Relaxed point defects in Mg2Cu3In3Si4S16 (P-4)

Each is one defect in a periodic cell, named by the atoms that it adds and removes. Nearby atoms may have rearranged, and its site needn't be the most stable one. Unless it was free, the lattice is the bulk crystal's, which may come from another functional.

In in place of one S atom (Cu12In13Mg8S63Si16, charge +2, atomic moments summing to 0.6 μB), relaxed in r2SCAN:
112
Lattice="11.3162 0 0 0 11.3162 0 0 0 19.4008" pbc="T T T"
Mg 8.505 8.49 0.001
S 6.95 1.486 1.336
S 10.083 4.094 1.328
S 1.345 1.508 1.381
S 4.4 4.105 1.373
S 1.306 7.17 1.382
S 6.939 7.184 1.361
S 4.365 9.774 1.422
S 10.066 9.762 1.403
Si 0.037 2.809 2.421
Si 5.758 2.857 2.398
Si 0.026 8.453 2.475
Si 5.668 8.464 2.463
S 7.226 4.067 3.374
S 9.981 1.607 3.539
S 1.395 4.067 3.527
S 7.08 9.67 3.543
S 4.332 7.246 3.621
S 9.962 7.241 3.582
S 1.395 9.65 3.616
S 4.46 1.708 3.706
Cu 2.612 2.497 4.598
In 5.857 5.615 4.733
Cu 8.507 2.836 4.809
In 11.288 11.266 4.829
In 11.29 5.616 4.889
Cu 2.857 8.44 4.916
Cu 8.526 8.479 4.896
In 5.745 11.218 4.885
S 1.538 1.408 6.207
S 7.292 1.392 6.153
S 9.676 4.263 6.217
S 1.692 6.887 6.18
S 7.274 7.049 6.195
S 4.038 9.987 6.22
S 9.706 9.953 6.226
In 4.496 3.662 6.505
Si 8.5 0.035 7.3
Si 2.827 0.065 7.261
Si 8.465 5.662 7.279
Si 2.709 5.568 7.5
S 4.188 1.442 8.305
S 9.858 1.265 8.382
S 7.053 4.441 8.372
S 4.141 6.836 8.424
S 9.814 6.871 8.399
S 1.5 10.205 8.42
S 7.092 10.157 8.361
S 1.304 4.404 8.566
Cu 5.626 0.098 9.635
Cu 11.275 0.034 9.705
In 8.45 2.817 9.731
Cu 5.634 5.679 9.717
In 2.812 8.521 9.741
In 8.453 8.532 9.704
Cu 11.185 5.692 9.807
In 2.742 2.865 9.936
S 6.834 1.469 11.023
S 1.19 7.143 11.02
S 6.852 7.152 11.001
S 4.445 9.926 10.962
S 10.073 9.888 11.001
S 1.158 1.411 11.103
S 4.443 4.238 11.067
S 10.03 4.189 11.068
Si 5.648 8.543 12.092
Si 11.281 8.517 12.114
Si 5.65 2.845 12.158
Si 11.257 2.818 12.172
S 4.268 1.625 13.212
S 9.888 1.599 13.234
S 1.332 4.049 13.202
S 7.027 4.067 13.211
S 4.265 7.323 13.157
S 9.912 7.286 13.179
S 1.344 9.729 13.185
S 7.027 9.745 13.173
In 5.653 0.01 14.532
In 11.295 0.002 14.545
Cu 2.804 2.845 14.521
Cu 8.456 2.843 14.549
In 5.642 5.709 14.492
In 11.291 5.693 14.52
Cu 2.804 8.511 14.492
Cu 8.458 8.505 14.497
S 1.597 1.377 15.831
S 4.043 4.318 15.789
S 9.701 4.301 15.824
S 7.253 7.05 15.82
S 1.6 7.051 15.812
S 4.037 9.944 15.81
S 9.692 9.929 15.823
S 7.253 1.373 15.854
Si 2.827 5.676 16.894
Si 8.473 5.67 16.906
Si 2.822 11.314 16.906
Si 8.483 11.303 16.919
S 4.126 1.275 17.994
S 9.788 1.261 18.009
S 1.552 4.38 17.992
S 7.197 4.375 18.006
S 4.114 6.957 17.998
S 9.768 6.95 18.003
S 1.544 10.027 18.012
S 7.202 10.009 18.015
Mg 0.015 5.673 19.349
Mg 2.845 2.829 19.355
Mg 8.498 2.817 19.356
Mg 5.651 5.664 19.355
Mg 2.833 8.488 19.395
Mg 0.015 11.305 19.392
Mg 5.635 11.272 19.361

In in place of one S atom (Cu12In13Mg8S63Si16, charge -2, atomic moments summing to 0.6 μB), loosely relaxed in r2SCAN:
112
Lattice="11.3162 0 0 0 11.3162 0 0 0 19.4008" pbc="T T T"
Mg 2.846 2.811 0.008
Mg 8.552 2.846 0.047
Mg 5.683 5.648 0.026
Mg 0.03 5.652 0.001
Mg 2.853 8.478 0.004
Mg 0.015 11.314 0.025
S 7.004 1.483 1.293
S 4.419 4.063 1.342
S 6.972 7.209 1.343
S 4.413 9.761 1.327
S 1.306 1.534 1.394
S 10.116 4.119 1.413
S 1.3 7.19 1.36
S 10.042 9.752 1.354
Si 5.76 2.794 2.42
Si 0.054 2.821 2.543
Si 0.006 8.465 2.471
Si 5.666 8.462 2.475
S 4.364 1.477 3.397
S 7.126 4.053 3.39
S 4.324 7.223 3.506
S 1.375 9.716 3.51
S 9.979 1.609 3.609
S 9.973 7.234 3.555
S 7.036 9.701 3.557
S 1.43 3.973 3.697
Cu 2.804 2.404 4.73
Cu 8.432 2.852 4.838
Cu 2.819 8.408 4.768
Cu 8.524 8.472 4.836
In 5.633 11.268 4.909
In 11.306 11.25 4.903
In 5.58 5.499 5.024
In 0.026 5.656 4.983
S 4.015 9.828 6.129
S 1.614 1.227 6.245
S 7.244 1.378 6.188
S 9.619 4.325 6.207
S 7.28 7.105 6.164
S 1.505 7.187 6.188
S 9.665 9.944 6.214
In 4.178 3.666 6.597
Si 8.469 0.022 7.299
Si 2.707 5.719 7.293
Si 8.431 5.755 7.276
Si 2.802 11.108 7.34
S 9.832 1.227 8.408
S 7.06 4.534 8.413
S 1.184 4.663 8.427
S 9.805 6.928 8.426
S 1.337 9.957 8.388
S 7.106 10.096 8.383
S 4.098 6.95 8.467
S 4.111 0.808 8.591
In 3.014 3.087 9.249
Cu 0.063 0.047 9.703
In 8.468 2.901 9.671
Cu 5.576 5.725 9.748
In 8.474 8.532 9.733
Cu 11.171 5.766 9.836
In 2.818 8.529 9.804
Cu 5.764 11.191 9.84
S 1.283 1.649 10.819
S 6.865 1.511 11.011
S 10.108 9.906 11.043
S 4.405 4.273 11.112
S 10.006 4.25 11.107
S 1.188 7.131 11.116
S 6.868 7.148 11.055
S 4.437 9.888 11.191
Si 0.037 2.852 12.007
Si 5.635 2.882 12.095
Si 11.296 8.52 12.144
Si 5.672 8.492 12.185
S 9.993 1.626 13.15
S 4.293 1.639 13.213
S 7.05 4.026 13.231
S 1.378 4.055 13.181
S 1.374 9.721 13.231
S 4.306 7.272 13.277
S 9.928 7.313 13.258
S 7.058 9.702 13.273
In 0.011 0.045 14.488
In 5.67 0.038 14.505
Cu 2.819 2.844 14.506
Cu 8.542 2.813 14.497
In 5.682 5.63 14.521
In 0.01 5.652 14.477
Cu 2.819 8.493 14.551
Cu 8.499 8.503 14.599
S 1.613 1.386 15.84
S 7.306 1.386 15.828
S 4.057 4.275 15.836
S 9.734 4.283 15.824
S 1.611 7.012 15.841
S 4.058 9.967 15.827
S 9.758 9.976 15.849
S 7.273 7.013 15.867
Si 2.834 0.011 16.917
Si 8.518 0.018 16.922
Si 2.841 5.644 16.922
Si 8.515 5.643 16.925
S 4.131 1.286 18.007
S 9.807 1.29 18.035
S 1.558 4.36 18.026
S 4.13 6.918 18.026
S 9.804 6.928 18.02
S 1.561 10.045 18.036
S 7.223 10.031 17.983
S 7.249 4.369 18.052
Mg 8.497 8.486 19.375
Mg 5.674 11.299 19.364

In in place of one Cu atom (Cu11In13Mg8S64Si16, charge +2), relaxed in r2SCAN:
112
Lattice="11.3162 0 0 0 11.3162 0 0 0 19.4008" pbc="T T T"
Mg 5.659 0 0.001
Mg 8.483 2.827 0.007
Mg 2.833 8.489 0.006
S 1.284 1.539 1.376
S 6.932 1.538 1.39
S 4.364 4.129 1.378
S 10.031 4.126 1.382
S 1.285 7.19 1.381
S 6.953 7.188 1.377
S 4.384 9.778 1.39
S 10.033 9.778 1.375
Si 0.001 2.832 2.459
Si 5.645 2.838 2.464
Si -0.001 8.484 2.459
Si 5.671 8.478 2.463
S 4.269 1.625 3.572
S 9.937 1.617 3.56
S 1.372 4.037 3.573
S 7.022 4.05 3.565
S 4.295 7.266 3.564
S 9.944 7.279 3.572
S 1.38 9.699 3.559
S 7.048 9.691 3.571
In 0.001 0 4.809
In 5.659 0 4.801
In 0 5.658 4.841
Cu 2.818 2.834 4.889
Cu 8.484 2.842 4.855
In 5.659 5.658 4.861
Cu 2.833 8.473 4.855
Cu 8.501 8.486 4.89
S 1.587 1.365 6.222
S 7.253 1.381 6.171
S 4.047 4.285 6.206
S 9.712 4.281 6.186
S 1.604 7.036 6.186
S 7.27 7.033 6.206
S 4.064 9.935 6.17
S 9.731 9.95 6.223
Si 2.88 0.019 7.213
Si 8.438 11.297 7.214
Si 2.822 5.668 7.255
Si 8.495 5.65 7.255
S 9.765 1.353 8.305
S 1.553 9.964 8.306
S 4.222 1.186 8.378
S 1.444 4.452 8.362
S 7.098 4.456 8.364
S 4.22 6.863 8.362
S 9.875 6.866 8.361
S 7.098 10.131 8.38
In 2.943 2.927 9.588
In 8.379 8.392 9.591
In 0.002 0.002 9.697
Cu 5.659 0.001 9.72
Cu 0.002 5.66 9.677
Cu 5.66 5.662 9.696
In 8.392 2.94 9.806
In 2.928 8.378 9.807
S 6.866 1.446 11.04
S 4.457 4.219 11.035
S 10.13 4.219 11.022
S 1.19 7.1 11.023
S 6.863 7.101 11.037
S 4.453 9.872 11.041
S 1.351 1.555 11.093
S 9.97 9.765 11.094
Si 5.65 2.825 12.144
Si 5.669 8.494 12.146
Si 11.298 2.88 12.186
Si 0.023 8.44 12.186
S 4.278 1.607 13.211
S 9.949 1.587 13.176
S 7.036 4.049 13.193
S 1.385 4.064 13.226
S 4.283 7.27 13.193
S 9.935 7.255 13.227
S 1.372 9.732 13.177
S 7.041 9.712 13.212
In 5.66 0.001 14.549
Cu 2.843 2.834 14.539
Cu 8.487 2.818 14.504
In 5.659 5.659 14.534
Cu 2.833 8.501 14.505
Cu 8.478 8.484 14.539
In 0.002 0.001 14.584
In 0.002 5.659 14.591
S 1.617 1.379 15.84
S 7.279 1.37 15.824
S 4.052 4.297 15.834
S 9.694 4.273 15.826
S 1.625 7.046 15.827
S 7.267 7.02 15.833
S 4.04 9.949 15.824
S 9.702 9.94 15.839
Si 2.834 0 16.94
Si 8.485 0.002 16.939
Si 8.48 5.647 16.935
Si 2.839 5.672 16.935
S 4.128 1.287 18.015
S 9.778 1.286 18.02
S 1.539 4.383 18.006
S 7.189 4.363 18.018
S 9.78 6.935 18.006
S 4.13 6.955 18.018
S 1.539 10.031 18.019
S 7.19 10.03 18.014
Mg 0.001 0 19.397
Mg 2.827 2.833 19.391
Mg 0 5.658 19.395
Mg 5.659 5.658 19.397
Mg 8.49 8.484 19.39

In in place of one Cu atom (Cu11In13Mg8S64Si16, charge +1, atomic moments summing to 0.7 μB), relaxed in r2SCAN:
112
Lattice="11.3162 0 0 0 11.3162 0 0 0 19.4008" pbc="T T T"
Mg 0.002 0 -0.002
Mg 8.487 2.825 0.007
Mg 0 5.658 -0.001
Mg 5.659 5.658 -0.002
Mg 2.829 8.491 0.007
S 1.278 1.543 1.371
S 6.927 1.544 1.378
S 4.354 4.139 1.365
S 10.032 4.124 1.382
S 1.284 7.194 1.381
S 6.963 7.177 1.365
S 4.39 9.773 1.377
S 10.039 9.775 1.37
Si 5.634 2.845 2.449
Si 5.682 8.472 2.448
Si 11.314 2.829 2.468
Si 0.002 8.488 2.468
S 4.251 1.622 3.522
S 7.013 4.054 3.546
S 4.305 7.261 3.547
S 7.064 9.694 3.523
S 9.94 1.614 3.568
S 1.37 4.035 3.573
S 9.947 7.282 3.574
S 1.377 9.702 3.568
In 5.658 0 4.744
In 0 0 4.849
Cu 8.467 2.839 4.845
In 0 5.658 4.85
Cu 2.849 8.476 4.845
Cu 2.822 2.817 4.878
In 5.66 5.657 4.865
Cu 8.496 8.501 4.878
S 7.192 1.386 6.122
S 4.123 9.93 6.123
S 1.628 1.333 6.218
S 4.053 4.271 6.19
S 9.694 4.293 6.165
S 1.623 7.024 6.166
S 7.264 7.046 6.19
S 9.689 9.983 6.219
Si 8.406 0.041 7.212
Si 8.486 5.662 7.249
Si 2.911 11.277 7.213
Si 2.83 5.654 7.25
S 9.715 1.431 8.203
S 1.603 9.887 8.208
S 4.214 1.174 8.387
S 1.457 4.443 8.357
S 7.103 4.474 8.368
S 4.215 6.844 8.366
S 9.861 6.873 8.356
S 7.105 10.142 8.387
In 2.932 2.913 9.626
In 8.39 8.405 9.625
In 0.003 0.005 9.724
Cu 5.66 0.001 9.731
Cu 0.002 5.66 9.659
Cu 5.66 5.661 9.695
In 8.419 2.918 9.765
In 2.901 8.399 9.767
S 6.88 1.454 11.041
S 4.481 4.223 11.033
S 10.146 4.212 11.008
S 1.174 7.104 11.01
S 6.84 7.098 11.034
S 4.438 9.865 11.04
S 1.459 1.62 11.201
S 9.865 9.7 11.196
Si 5.672 2.834 12.143
Si 5.648 8.486 12.142
Si 0.054 2.92 12.182
Si 11.267 8.399 12.18
S 4.303 1.632 13.236
S 9.995 1.632 13.174
S 7.053 4.051 13.211
S 4.268 7.266 13.211
S 1.324 9.686 13.175
S 7.018 9.687 13.235
S 1.393 4.133 13.282
S 9.927 7.187 13.28
In 0.002 0.002 14.549
In 5.658 0 14.549
Cu 8.509 2.818 14.51
Cu 2.845 2.853 14.55
In 5.659 5.658 14.532
Cu 2.811 8.499 14.51
Cu 8.475 8.465 14.55
In 0.001 5.66 14.662
S 1.613 1.38 15.828
S 7.285 1.371 15.821
S 4.034 9.946 15.823
S 9.707 9.939 15.828
S 9.699 4.247 15.88
S 4.061 4.304 15.856
S 7.258 7.013 15.855
S 1.621 7.071 15.88
Si 2.829 0.004 16.925
Si 8.472 5.633 16.944
Si 2.847 5.685 16.945
Si 8.49 11.314 16.924
S 4.123 1.287 18.012
S 9.774 1.276 18.027
S 1.548 4.391 18.016
S 7.18 4.354 18.032
S 9.769 6.926 18.017
S 4.139 6.963 18.033
S 1.545 10.04 18.025
S 7.196 10.033 18.012
Mg 5.659 0.001 19.393
Mg 2.826 2.83 19.39
Mg 8.491 8.487 19.39

In in place of one Mg atom (Cu12In13Mg7S64Si16, charge -1), relaxed in r2SCAN:
112
Lattice="11.3162 0 0 0 11.3162 0 0 0 19.4008" pbc="T T T"
Mg 5.602 0.081 0.016
Mg 2.784 8.505 0.013
Mg 0 11.301 0.04
In 2.429 3.301 0.113
Mg 5.61 5.613 0.065
S 10.148 4.014 1.298
S 1.235 7.126 1.304
S 6.989 1.527 1.409
S 6.92 7.206 1.366
S 10.017 9.72 1.379
S 4.373 9.775 1.383
S 1.283 1.298 1.624
S 4.512 4.174 1.643
Si 11.285 8.392 2.445
Si 0.001 2.71 2.521
Si 5.658 8.491 2.484
Si 5.781 2.821 2.585
S 4.382 1.595 3.649
S 9.894 1.573 3.635
S 1.364 3.973 3.597
S 9.925 7.183 3.566
S 4.312 7.266 3.6
S 1.35 9.582 3.566
S 7.043 9.685 3.592
S 7.164 4.024 3.685
In 0.016 11.258 4.832
Cu 2.858 2.795 4.9
In 0.016 5.607 4.884
In 5.693 5.63 4.88
Cu 2.839 8.452 4.899
Cu 8.515 8.451 4.881
In 5.69 11.27 4.948
Cu 8.545 2.797 5
S 1.614 1.318 6.177
S 4.059 4.278 6.21
S 1.611 7.004 6.207
S 7.299 7.011 6.219
S 4.046 9.902 6.235
S 9.728 9.913 6.202
S 7.289 1.342 6.269
S 9.766 4.261 6.285
Si 2.837 5.644 7.296
Si 8.516 5.648 7.313
Si 2.82 11.285 7.298
Si 8.531 11.284 7.311
S 4.188 1.212 8.365
S 9.896 1.181 8.412
S 1.458 4.435 8.385
S 7.133 4.438 8.395
S 4.204 6.87 8.384
S 9.894 6.871 8.39
S 1.456 10.081 8.411
S 7.15 10.069 8.389
Cu 5.685 0.014 9.642
In 2.811 2.813 9.697
In 8.518 2.82 9.695
Cu 0.024 5.66 9.72
Cu 5.668 5.661 9.691
In 2.835 8.471 9.727
In 8.533 8.473 9.71
Cu 0.018 11.29 9.748
S 1.206 1.475 11.039
S 6.875 1.457 10.983
S 4.424 4.202 10.986
S 10.095 4.216 11.018
S 6.906 7.114 11.005
S 4.484 9.883 10.963
S 1.237 7.101 11.052
S 10.109 9.833 11.052
Si 5.648 2.832 12.061
Si 11.306 2.858 12.134
Si 5.703 8.522 12.061
Si 0.018 8.468 12.159
S 7.02 4.062 13.119
S 4.313 7.34 13.135
S 1.398 9.8 13.112
S 4.298 1.612 13.168
S 9.932 1.614 13.196
S 1.348 4.07 13.22
S 7.066 9.719 13.181
S 10.019 7.256 13.301
Cu 8.383 2.773 14.439
In 5.675 5.703 14.44
Cu 2.981 8.727 14.392
In 0.007 0.005 14.517
In 5.687 0.02 14.495
Cu 2.853 2.846 14.472
Cu 8.48 8.459 14.528
In 0.079 5.629 14.776
S 1.753 7.31 15.627
S 9.451 4.333 15.707
S 4.048 4.374 15.735
S 1.638 1.374 15.791
S 9.697 9.957 15.831
S 7.253 1.385 15.851
S 7.158 7.101 15.866
S 4.121 10.019 15.889
Si 2.743 5.778 16.695
Si 8.496 0.018 16.933
Si 8.362 5.671 16.914
Si 2.854 0.071 16.965
S 1.082 4.551 17.131
S 9.796 1.292 18.03
S 7.112 4.367 18.042
S 9.705 6.873 18.039
S 1.545 10.066 18.013
S 4.018 1.389 18.129
S 3.936 6.783 18.144
S 7.194 10.095 18.064
Mg 0.111 5.505 19.2
Mg 8.47 2.839 19.383
Mg 8.462 8.476 19.378

In in place of one Si atom (Cu12In13Mg8S64Si15, charge -1), loosely relaxed in r2SCAN:
112
Lattice="11.3162 0 0 0 11.3162 0 0 0 19.4008" pbc="T T T"
Mg 5.653 -0.001 0.002
Mg 5.661 5.659 0.003
Mg 2.821 8.492 0.009
Mg 8.492 8.483 0.008
S 1.482 1.351 1.236
S 9.83 4.309 1.236
S 6.933 1.562 1.344
S 4.38 4.097 1.345
S 1.257 7.205 1.352
S 6.94 7.196 1.392
S 4.374 9.779 1.392
S 10.056 9.769 1.351
In 11.313 2.829 2.448
Si 5.657 2.829 2.478
Si -0.001 8.487 2.491
Si 5.657 8.487 2.492
S 4.297 1.628 3.607
S 7.018 4.029 3.608
S 4.287 7.267 3.589
S 9.965 7.279 3.62
S 1.349 9.695 3.62
S 7.027 9.707 3.589
S 9.756 1.409 3.668
S 1.556 4.245 3.669
In 5.66 0.01 4.902
Cu 8.46 2.782 4.933
Cu 2.852 2.868 4.932
In 5.652 5.646 4.901
In 0.064 5.68 4.933
Cu 2.824 8.475 4.904
Cu 8.488 8.498 4.904
In 11.249 11.294 4.931
S 1.614 1.368 6.194
S 9.7 4.289 6.193
S 7.264 7.03 6.217
S 4.049 9.942 6.217
S 7.221 1.359 6.299
S 4.092 4.297 6.298
S 1.627 7.084 6.309
S 9.686 9.891 6.307
Si 2.824 0.007 7.284
Si 2.855 5.685 7.334
Si 8.49 5.651 7.284
Si 8.458 11.288 7.335
S 4.194 1.212 8.398
S 9.845 1.199 8.407
S 7.12 4.445 8.397
S 1.469 4.457 8.406
S 4.227 6.891 8.439
S 9.856 6.859 8.399
S 1.458 10.115 8.398
S 7.088 10.082 8.442
Cu 0.001 0.005 9.71
Cu 5.634 0.003 9.723
In 2.829 2.829 9.697
In 8.486 2.828 9.696
Cu 5.68 5.655 9.722
Cu 11.314 5.652 9.708
In 2.823 8.5 9.705
In 8.491 8.472 9.708
S 1.22 1.456 11.025
S 6.873 1.455 11.02
S 4.442 4.203 11.02
S 10.095 4.201 11.024
S 1.214 7.114 11.018
S 6.887 7.105 11.044
S 4.426 9.868 11.043
S 10.1 9.86 11.02
Si 5.657 2.829 12.102
Si 11.315 2.829 12.105
Si 5.657 8.487 12.102
Si 11.315 8.487 12.104
S 4.285 1.621 13.197
S 9.944 1.612 13.195
S 1.37 4.045 13.195
S 7.029 4.038 13.197
S 4.278 7.259 13.167
S 9.944 7.272 13.194
S 1.37 9.701 13.194
S 7.038 9.716 13.166
In 0 0 14.51
In 5.67 0.004 14.492
Cu 2.822 2.831 14.512
Cu 8.492 2.827 14.511
In -0.001 5.658 14.51
In 5.644 5.654 14.493
Cu 2.827 8.466 14.488
Cu 8.487 8.509 14.488
S 1.625 1.351 15.814
S 7.278 1.36 15.814
S 4.036 4.297 15.814
S 9.688 4.308 15.814
S 1.612 7.026 15.814
S 7.243 7.055 15.769
S 4.07 9.92 15.769
S 9.703 9.95 15.814
Si 2.828 5.664 16.925
Si 8.454 5.694 16.88
Si 2.859 11.282 16.881
Si 8.487 11.311 16.925
S 4.182 1.255 17.92
S 7.132 4.404 17.921
S 9.751 7.002 17.927
S 1.563 9.973 17.928
S 9.769 1.27 18.023
S 1.545 4.389 18.023
S 4.118 6.949 18.02
S 7.195 10.027 18.019
Mg 2.858 2.771 19.329
Mg 8.455 2.888 19.328
Mg 11.253 5.689 19.345
Mg 0.061 11.286 19.346

One Cu vacancy (Cu23In24Mg16S128Si32, charge -1), relaxed in r2SCAN:
223
Lattice="11.3162 11.3162 0 -11.3162 11.3162 0 0 0 19.4008" pbc="T T T"
Mg -0.001 5.648 0.005
Mg -2.831 8.482 0.007
Mg 2.829 8.482 -0.001
Mg -5.665 11.311 -0.001
Mg 0.001 11.311 0.002
Mg -8.489 14.138 0
Mg -2.827 14.142 0
Mg 2.83 14.14 0.005
Mg 8.489 14.138 0.003
Mg -5.657 16.97 0
Mg 0.001 16.976 0.007
Mg 5.657 16.97 0.004
Mg -2.826 19.804 0
Mg 2.825 19.801 0.002
Mg -0.001 22.629 0.001
S 1.28 1.537 1.38
S -1.281 4.106 1.383
S -4.376 7.192 1.382
S 1.282 7.195 1.377
S 6.939 7.198 1.373
S -6.939 9.766 1.38
S -1.279 9.769 1.38
S 4.378 9.771 1.372
S -4.375 12.852 1.372
S 1.281 12.853 1.381
S 6.937 12.855 1.381
S -6.936 15.425 1.373
S -1.28 15.427 1.379
S 4.375 15.429 1.38
S 1.28 18.517 1.385
S -1.281 21.088 1.382
Si 0 2.819 2.492
Si -5.656 8.481 2.486
Si 0.002 8.48 2.484
Si 5.657 8.483 2.478
Si -5.653 14.14 2.478
Si 0 14.141 2.485
Si 5.654 14.141 2.485
Si -0.001 19.805 2.493
S -1.358 1.602 3.592
S 1.368 4.047 3.577
S -7.022 7.262 3.582
S -1.36 7.26 3.581
S 4.294 7.261 3.573
S -4.284 9.705 3.566
S 1.366 9.703 3.577
S 7.017 9.703 3.575
S -7.016 12.922 3.574
S -1.363 12.918 3.58
S 4.285 12.918 3.572
S -4.29 15.363 3.573
S 1.361 15.36 3.585
S 7.02 15.36 3.579
S -1.368 18.577 3.58
S 1.357 21.022 3.595
In 0.002 5.648 4.913
Cu -8.484 8.489 4.892
Cu -2.829 8.483 4.879
Cu 2.829 8.481 4.879
Cu 8.484 8.487 4.881
In -5.653 11.309 4.9
In 0.002 11.31 4.908
In 5.655 11.313 4.904
Cu -8.484 14.139 4.878
Cu -2.827 14.144 4.88
Cu 2.829 14.141 4.886
Cu 8.483 14.137 4.888
In -5.657 16.969 4.904
In -0.002 16.973 4.913
In 5.658 16.968 4.91
In -0.002 22.628 4.949
S -1.617 4.274 6.212
S 4.043 4.281 6.206
S -4.04 7.028 6.207
S 1.618 7.029 6.209
S -7.248 9.931 6.208
S -1.613 9.933 6.211
S 4.04 9.934 6.205
S 9.665 9.95 6.212
S -9.66 12.668 6.209
S -4.032 12.683 6.203
S 1.614 12.69 6.216
S 7.247 12.696 6.206
S -1.617 15.593 6.212
S 4.04 15.594 6.213
S -4.041 18.342 6.206
S 1.619 18.346 6.213
Si -2.83 5.651 7.303
Si 2.83 5.652 7.304
Si -8.468 11.284 7.334
Si -2.825 11.31 7.301
Si 2.829 11.308 7.3
Si 8.469 11.34 7.327
Si -2.828 16.971 7.306
Si 2.828 16.971 7.308
S -4.19 4.439 8.4
S 1.471 4.438 8.397
S -1.452 6.873 8.381
S 4.208 6.874 8.384
S -4.199 10.098 8.391
S 1.453 10.092 8.385
S 7.089 10.077 8.372
S -9.848 10.164 8.439
S -7.089 12.546 8.378
S -1.451 12.528 8.386
S 4.198 12.525 8.39
S 9.844 12.462 8.436
S -4.207 15.75 8.384
S 1.451 15.747 8.384
S -1.47 18.186 8.398
S 4.191 18.184 8.401
In -2.782 2.801 9.676
Cu -0.001 5.649 9.699
In -2.828 8.478 9.702
In 2.832 8.482 9.704
In 8.511 8.527 9.729
Cu -5.664 11.314 9.703
Cu 0 11.311 9.702
Cu 5.665 11.31 9.7
In -8.512 14.097 9.731
In -2.832 14.139 9.702
In 2.823 14.141 9.707
Cu -5.658 16.971 9.702
Cu -0.001 16.975 9.701
Cu 5.658 16.971 9.702
In 2.783 19.825 9.672
S 1.152 1.465 10.967
S -1.234 4.226 11.027
S -4.437 7.103 11.021
S 1.215 7.11 11.017
S 6.876 7.118 11.005
S -6.876 9.841 11.005
S -1.22 9.86 11.02
S 4.438 9.859 11.022
S -4.437 12.762 11.024
S 1.216 12.759 11.024
S 6.874 12.781 11.007
S -6.873 15.503 11.005
S -1.216 15.51 11.015
S 4.435 15.52 11.019
S 1.232 18.403 11.025
S -1.149 21.155 10.965
Si 0.029 2.846 12.068
Si -5.661 8.482 12.096
Si 0 8.485 12.102
Si 5.661 8.48 12.098
Si -5.659 14.142 12.1
Si -0.003 14.137 12.104
Si 5.66 14.143 12.095
Si -0.029 19.778 12.073
S -1.357 1.652 13.191
S 1.381 4.064 13.198
S -7.031 7.27 13.198
S -1.373 7.278 13.202
S 4.284 7.273 13.198
S -4.285 9.692 13.196
S 1.376 9.696 13.195
S 7.036 9.692 13.191
S -7.037 12.932 13.193
S -1.378 12.925 13.198
S 4.284 12.933 13.195
S -4.281 15.35 13.197
S 1.371 15.345 13.201
S 7.03 15.354 13.196
S -1.384 18.56 13.199
S 1.357 20.974 13.193
Cu -2.826 2.829 14.519
Cu 2.823 2.831 14.516
In 0.002 5.657 14.504
Cu -2.833 8.484 14.527
Cu 2.829 8.485 14.525
In -5.664 11.311 14.492
In 0 11.31 14.501
In 5.664 11.314 14.491
Cu -2.829 14.141 14.53
Cu 2.831 14.141 14.526
In -5.657 16.97 14.496
In -0.003 16.966 14.503
In 5.657 16.97 14.5
Cu -2.825 19.797 14.515
Cu 2.824 19.796 14.522
In 0 22.629 14.453
S -1.61 4.294 15.83
S 4.051 4.291 15.826
S -4.054 7.02 15.832
S 1.606 7.028 15.837
S -7.266 9.943 15.825
S -1.607 9.944 15.83
S 4.054 9.951 15.824
S 9.712 9.955 15.811
S -9.712 12.67 15.811
S -4.053 12.672 15.826
S 1.608 12.677 15.828
S 7.266 12.681 15.823
S -1.604 15.596 15.84
S 4.052 15.602 15.832
S -4.049 18.333 15.826
S 1.608 18.329 15.83
Si -2.83 5.656 16.924
Si 2.83 5.657 16.918
Si -8.494 11.311 16.91
Si -2.831 11.31 16.921
Si 2.832 11.312 16.92
Si 8.494 11.314 16.91
Si -2.828 16.968 16.92
Si 2.828 16.966 16.924
S -4.115 4.373 18.03
S 1.545 4.375 18.024
S -1.543 6.934 18.032
S 4.119 6.936 18.024
S -9.776 10.031 18.023
S -4.116 10.03 18.029
S 1.544 10.032 18.024
S 7.206 10.033 18.018
S -7.206 12.591 18.02
S -1.543 12.59 18.025
S 4.117 12.593 18.026
S 9.776 12.594 18.023
S -4.116 15.688 18.025
S 1.541 15.688 18.032
S 4.113 18.249 18.03
S -1.543 18.25 18.026
Mg 5.665 11.312 19.398
